Relaxed surfaces of NiSi (Pnma)

Miller indices refer to the conventional cell with roughly a = 5.1 Å, b = 3.3 Å, c = 5.5 Å. A slab's termination, or an adsorbate's site, needn't be the most stable one. Unless it was free, the lattice is the bulk crystal's, which may come from another functional.

A (211) slab (24 Ni and 24 Si atoms), relaxed in PBEsol:
48
Lattice="6.4552 0 0 -3.4957 7.6752 0 0 0 24.672" pbc="T T F"
Si -0.205 0.538 7.227
Si -0.846 4.976 7.52
Ni 3.569 6.116 7.532
Si -1.004 7.523 7.466
Ni 1.88 2.063 7.598
Ni 1.03 6.42 7.777
Ni -0.553 2.704 7.86
Si 2.228 4.338 7.937
Si 3.858 2.401 8.652
Ni 5.352 0.63 9.402
Ni 0.413 4.376 9.414
Si 0.786 2.01 9.543
Ni 4.259 4.535 9.466
Si -2.631 6.986 9.535
Ni 2.739 0.713 9.676
Si 0.624 6.529 10.043
Si 2.327 4.577 10.71
Ni 3.669 2.664 11.181
Si -0.928 4.115 11.334
Ni -1.312 6.439 11.293
Ni 2.507 6.783 11.443
Si 5.616 1.474 11.484
Ni 1.03 2.904 11.605
Si 2.381 0.973 11.98
Si 0.579 6.702 12.692
Ni 1.93 4.771 13.067
Ni 0.452 0.892 13.229
Si -2.657 6.202 13.188
Si 3.888 3.56 13.338
Ni 4.272 1.237 13.379
Ni -0.71 5.011 13.491
Si 0.632 3.098 13.962
Si 2.336 1.146 14.629
Ni 0.22 6.962 14.996
Si 5.59 0.69 15.138
Si 2.173 5.665 15.129
Ni -1.3 3.14 15.206
Ni 2.546 3.299 15.258
Ni -2.393 7.046 15.27
Si -0.898 5.274 16.02
Si 0.732 3.337 16.735
Ni 3.513 4.971 16.812
Ni 1.929 1.255 16.895
Ni -0.609 1.559 17.14
Ni 1.079 5.612 17.074
Si 3.963 0.153 17.206
Si 3.806 2.699 17.153
Si 3.165 7.137 17.446

A (113) slab (28 Ni and 28 Si atoms), relaxed in PBEsol:
56
Lattice="6.1057 0 0 -0.5621 10.0598 0 0 0 24.1874" pbc="T T F"
Si 3.771 3.394 7.325
Ni -0.132 3.083 7.363
Ni 3.19 5.95 7.481
Si 1.4 7.438 7.473
Si 1.61 4.414 7.696
Ni 3.264 8.573 7.908
Si 5.426 9.44 7.859
Ni 5.307 7.169 8.072
Si 2.213 0.035 8.315
Ni 4.432 0.895 8.625
Ni 2.21 2.308 8.567
Si 5.331 4.927 8.569
Si 0.017 2.212 9.335
Ni 1.091 6.102 9.372
Ni 3.205 4.578 9.539
Si 3.43 6.93 9.499
Ni 0.507 0.063 10.057
Si -0.221 7.838 10.141
Ni 2.003 8.531 10.25
Si 3.671 2.421 10.256
Si 3.767 9.959 10.716
Ni 5.409 3.882 10.789
Ni 1.423 2.282 11.084
Si 1.523 4.579 11.073
Si 3.995 5.427 11.611
Ni 4.116 7.741 11.618
Si 1.874 0.085 11.831
Ni 0.111 6.202 11.828
Ni 3.585 1.511 12.36
Si 1.822 7.629 12.357
Si 5.806 2.286 12.577
Ni 5.123 10.032 12.569
Si 2.173 3.134 13.115
Ni 2.273 5.432 13.103
Ni 4.393 3.832 13.398
Si 5.472 7.814 13.471
Si 0.025 5.292 13.932
Ni 1.13 9.242 13.937
Si 3.355 9.935 14.046
Ni 3.189 7.651 14.131
Ni 0.491 3.136 14.649
Si 0.266 0.783 14.689
Ni 2.605 1.611 14.815
Si 3.679 5.501 14.853
Si 4.471 2.786 15.618
Ni 1.486 5.405 15.62
Ni 5.37 6.818 15.562
Si 1.483 7.678 15.873
Ni 4.495 0.544 16.115
Si 3.814 8.333 16.329
Ni -0.13 9.201 16.279
Si 2.086 3.299 16.491
Si 2.296 0.275 16.714
Ni 0.506 1.763 16.706
Ni 3.828 4.63 16.825
Si -0.075 4.319 16.862

A (122) slab (32 Ni and 32 Si atoms), relaxed in PBEsol:
64
Lattice="6.4552 0 0 -1.7478 10.5933 0 0 0 25.0115" pbc="T T F"
Si 0.53 1.116 7.288
Si 3.842 0.307 7.433
Ni 5.499 4.728 7.566
Ni 5.021 2.199 7.74
Ni 2.453 2.046 8.009
Si 3.497 3.979 7.99
Si 0.629 3.371 8.278
Si -1.049 6.789 8.336
Ni 0.144 10.2 8.354
Si 2.245 5.967 8.547
Ni 4.014 10.354 8.624
Ni 3.452 7.798 9.029
Ni 0.851 7.733 9.2
Si 2.091 9.561 9.524
Ni 0.328 5.279 9.602
Si -1.081 8.879 9.725
Si 5.56 1.723 9.846
Ni 4.184 5.401 9.85
Si 2.332 1.021 10.052
Ni 3.615 2.874 10.23
Ni 0.999 2.871 10.58
Si 2.261 4.723 10.875
Ni 0.392 0.289 11.032
Si 5.496 4.01 11.076
Si 3.847 7.339 11.167
Ni 4.221 0.453 11.306
Si 0.604 6.728 11.313
Ni 1.923 8.514 11.65
Ni -0.752 8.507 12.022
Si 0.546 10.313 12.321
Ni 5.17 5.973 12.358
Si 3.886 2.494 12.476
Si 3.78 9.653 12.535
Si 0.666 1.833 12.69
Ni 2.497 6.173 12.653
Ni 1.964 3.639 12.989
Ni 5.744 3.633 13.362
Ni 5.194 1.1 13.706
Si 0.607 5.418 13.698
Si 3.82 4.807 13.845
Si 2.17 8.137 13.936
Ni 2.567 1.265 13.979
Si -1.049 7.423 14.137
Ni 0.212 9.275 14.431
Ni 4.052 9.272 14.781
Si 0.628 0.532 14.96
Ni 3.482 6.746 15.161
Si 2.107 10.424 15.165
Si 2.292 3.268 15.286
Ni 0.883 6.868 15.41
Si 5.576 2.586 15.488
Ni 0.36 4.413 15.811
Ni 4.215 4.348 15.983
Ni 3.653 1.792 16.387
Si 5.422 6.179 16.464
Ni 1.068 1.946 16.658
Si 2.261 5.358 16.675
Si 0.582 8.775 16.733
Si 4.17 8.167 17.022
Ni -1.242 10.101 17.003
Ni 2.646 9.947 17.271
Ni 2.168 7.418 17.445
Si 5.573 1.246 17.578
Si 2.43 0.437 17.723

A (101) slab (12 Ni and 12 Si atoms), relaxed in PBEsol:
24
Lattice="3.359 0 0 0 7.509 0 0 0 24.5218" pbc="T T F"
Si 0.84 6.698 7.067
Si 0.84 2.26 7.638
Ni 2.519 0.695 7.811
Ni 0.84 4.544 7.959
Ni 2.519 2.959 9.164
Si 2.519 5.223 9.345
Ni 0.84 6.797 9.336
Si 2.519 0.784 10.043
Si 0.84 2.712 10.716
Si 0.84 5.75 11.396
Ni 2.519 4.187 11.528
Ni 0.84 0.51 11.604
Ni 2.519 6.414 12.917
Ni 0.84 2.738 12.993
Si 2.519 1.174 13.126
Si 2.519 4.212 13.806
Si 0.84 6.141 14.478
Ni 2.519 0.127 15.186
Si 0.84 1.701 15.176
Ni 0.84 3.965 15.358
Ni 2.519 2.38 16.563
Ni 0.84 6.229 16.71
Si 2.519 4.665 16.884
Si 2.519 0.226 17.455

A (210) slab (24 Ni and 24 Si atoms), relaxed in PBEsol:
48
Lattice="5.5124 0 0 0 8.4338 0 0 0 25.7276" pbc="T T F"
Si 3.552 3.172 7.124
Si 4.717 7.388 7.124
Ni 3.761 0.969 7.384
Ni 4.508 5.186 7.384
Ni 1.856 2.255 8.413
Si 0.639 4.153 8.424
Ni 0.9 6.471 8.413
Si 2.118 8.37 8.424
Si 5.124 1.834 8.894
Si 3.144 6.051 8.894
Ni 3.809 3.76 9.386
Ni 4.459 7.977 9.386
Ni 1.029 0.729 10.378
Ni 1.728 4.946 10.378
Si 2.312 2.634 10.618
Si 0.444 6.851 10.618
Si 3.164 0.167 11.062
Si 5.105 4.384 11.062
Ni 4.492 2.039 11.26
Ni 3.777 6.256 11.26
Ni 1.034 3.311 12.398
Ni 1.723 7.528 12.398
Si 0.485 1.024 12.651
Si 2.271 5.241 12.651
Si 3.241 2.786 13.077
Si 5.027 7.002 13.077
Ni 3.79 0.499 13.33
Ni 4.479 4.716 13.33
Ni 1.736 1.771 14.468
Ni 1.021 5.988 14.468
Si 0.408 3.643 14.665
Si 2.349 7.86 14.665
Si 5.068 1.176 15.109
Si 3.201 5.393 15.109
Ni 3.785 3.081 15.349
Ni 4.484 7.298 15.349
Ni 1.053 0.05 16.342
Ni 1.703 4.267 16.342
Si 2.368 1.976 16.834
Si 0.388 6.193 16.834
Ni 4.613 1.555 17.314
Si 4.874 3.873 17.304
Ni 3.656 5.772 17.314
Si 3.395 8.09 17.304
Ni 1.005 2.841 18.344
Ni 1.751 7.058 18.344
Si 0.796 0.638 18.603
Si 1.96 4.855 18.603

A (021) slab (28 Ni and 28 Si atoms), relaxed in PBEsol:
56
Lattice="5.0988 0 0 0 11.5252 0 0 0 25.5054" pbc="T T F"
Si 4.164 8.844 7.271
Ni 2.442 10.177 7.673
Si 3.402 5.491 7.943
Ni 5.017 10.883 7.873
Si 1.706 0.761 8.149
Ni 5.084 6.979 8.302
Ni 2.603 7.582 8.462
Si 4.272 2.117 8.567
Si 0.939 9.07 8.898
Ni 2.539 3.654 8.974
Ni 5.023 4.331 9.039
Si 1.553 5.816 9.536
Si 3.47 10.813 9.527
Ni 0.078 0.658 10.051
Ni 2.611 1.36 10.147
Si 4.175 7.702 10.221
Si 0.897 2.813 10.425
Ni 2.495 9.107 10.725
Si 3.51 4.505 10.866
Ni 5.065 9.744 10.925
Ni 0.042 5.997 11.423
Si 1.668 11.184 11.369
Ni 2.581 6.608 11.53
Si 4.177 1.451 11.887
Si 0.953 8.073 12.142
Ni 2.486 2.906 12.198
Ni 5.04 3.56 12.406
Si 3.46 9.848 12.679
Si 1.639 4.992 12.826
Ni 0.058 11.281 13.1
Ni 2.613 0.409 13.307
Si 4.146 6.767 13.363
Si 0.921 1.864 13.618
Ni 2.518 8.233 13.975
Si 3.431 3.656 14.136
Ni 5.056 8.843 14.082
Ni 0.034 5.096 14.58
Si 1.588 10.335 14.639
Ni 2.604 5.734 14.78
Si 4.202 0.502 15.08
Si 0.924 7.138 15.284
Ni 2.488 1.955 15.358
Ni 5.021 2.657 15.454
Si 1.628 4.028 15.978
Si 3.545 9.024 15.97
Ni 0.076 10.509 16.467
Ni 2.56 11.186 16.531
Si 4.16 5.771 16.607
Si 0.827 1.199 16.939
Ni 2.495 7.258 17.043
Ni 0.015 7.862 17.203
Si 3.393 2.554 17.356
Ni 0.082 3.958 17.633
Si 1.697 9.349 17.563
Ni 2.657 4.663 17.832
Si 0.935 5.996 18.234

A (212) slab (28 Ni and 28 Si atoms), relaxed in PBEsol with the first 20 atoms held:
56
Lattice="7.509 0 0 3.4622 7.6903 0 0 0 25.1977" pbc="T T F"
Si 6.749 1.457 10.602
Ni 8.233 3.31 10.727
Si 5.218 7.029 10.953
Ni 10.474 6.926 11.139
Ni 4.544 4.811 11.483
Si 2.29 4.708 11.668
Ni 3.323 0.737 11.895
Si 4.807 2.59 12.02
Si 6.749 4.391 12.237
Ni 8.233 6.244 12.362
Si 1.756 2.273 12.588
Ni 7.012 2.169 12.774
Ni 1.082 0.055 13.118
Si 9.799 7.642 13.303
Ni 3.323 3.671 13.53
Si 4.807 5.524 13.655
Si 6.749 7.326 13.872
Ni 4.771 1.488 13.997
Si 9.265 5.207 14.223
Ni 7.012 5.104 14.409
Ni 6.905 0.15 7.248
Si 0.938 1.874 7.391
Si 3.131 3.143 7.376
Ni 4.039 5.207 7.591
Si 5.064 1.202 7.672
Ni 2.92 0.955 7.996
Ni 8.008 6.67 8.247
Si 5.755 6.458 8.291
Ni 6.713 2.509 8.636
Si 8.267 4.346 8.608
Si 10.143 6.295 8.909
Ni 0.776 0.382 9.19
Si 5.197 4.132 9.2
Ni 2.912 4.028 9.569
Ni 4.529 1.942 9.864
Si 2.296 1.804 10.064
Ni 6.787 5.476 10.246
Si 8.247 7.363 10.375
Ni 8.604 2.998 14.726
Si 6.337 2.899 14.968
Ni 3.32 6.588 15.129
Si 1.336 0.772 15.29
Si 3.316 2.561 15.504
Ni 4.809 4.485 15.661
Ni 3.556 0.288 16.004
Si 5.848 0.45 15.956
Ni 8.625 5.955 16.316
Ni 7.415 1.923 16.781
Si 6.435 5.762 16.762
Si 8.811 3.755 16.95
Ni 4.776 7.257 17.138
Si 3.225 5.573 17.224
Si 5.846 3.425 17.54
Ni 3.506 3.355 17.564
Ni 4.894 1.393 17.758
Si 2.515 1.337 17.866

A (013) slab (28 Ni and 28 Si atoms), relaxed in PBEsol:
56
Lattice="5.0988 0 0 0 11.4861 0 0 0 24.2615" pbc="T T F"
Ni 2.394 5.663 7.192
Ni 0.155 11.406 7.192
Si 4.313 2.07 7.27
Si 0.703 4.053 7.31
Si 3.335 7.813 7.27
Si 1.846 9.796 7.31
Ni 2.711 0.42 7.565
Ni 4.937 6.163 7.565
Ni 2.505 2.913 8.52
Ni 0.045 8.656 8.52
Si 1.043 1.122 8.849
Si 3.588 4.865 8.836
Si 1.506 6.865 8.849
Si 4.06 10.608 8.836
Ni 5.061 3.09 9.314
Ni 2.588 8.833 9.314
Ni 0.064 5.602 10.264
Ni 2.486 11.345 10.264
Si 3.407 1.975 10.476
Si 1.677 3.913 10.502
Si 4.241 7.718 10.476
Si 0.872 9.656 10.502
Ni 5.041 0.273 10.742
Ni 2.607 6.017 10.742
Ni 0.026 2.71 11.842
Ni 2.523 8.453 11.842
Si 1.586 0.971 12.135
Si 4.136 4.772 12.127
Si 0.963 6.714 12.135
Si 3.513 10.515 12.127
Ni 2.575 3.033 12.42
Ni 5.073 8.776 12.42
Ni 2.492 5.47 13.52
Ni 0.058 11.213 13.52
Si 4.226 1.83 13.759
Si 0.858 3.769 13.785
Si 3.422 7.573 13.759
Si 1.692 9.512 13.785
Ni 2.613 0.141 13.998
Ni 5.035 5.884 13.998
Ni 2.511 2.653 14.947
Ni 0.038 8.396 14.947
Si 1.039 0.878 15.426
Si 3.593 4.621 15.412
Si 1.511 6.621 15.426
Si 4.056 10.364 15.412
Ni 5.054 2.83 15.741
Ni 2.594 8.573 15.741
Ni 0.162 5.323 16.696
Ni 2.388 11.066 16.696
Si 3.252 1.69 16.952
Si 1.763 3.673 16.991
Si 4.396 7.433 16.952
Si 0.786 9.416 16.991
Ni 4.943 0.08 17.07
Ni 2.705 5.823 17.07
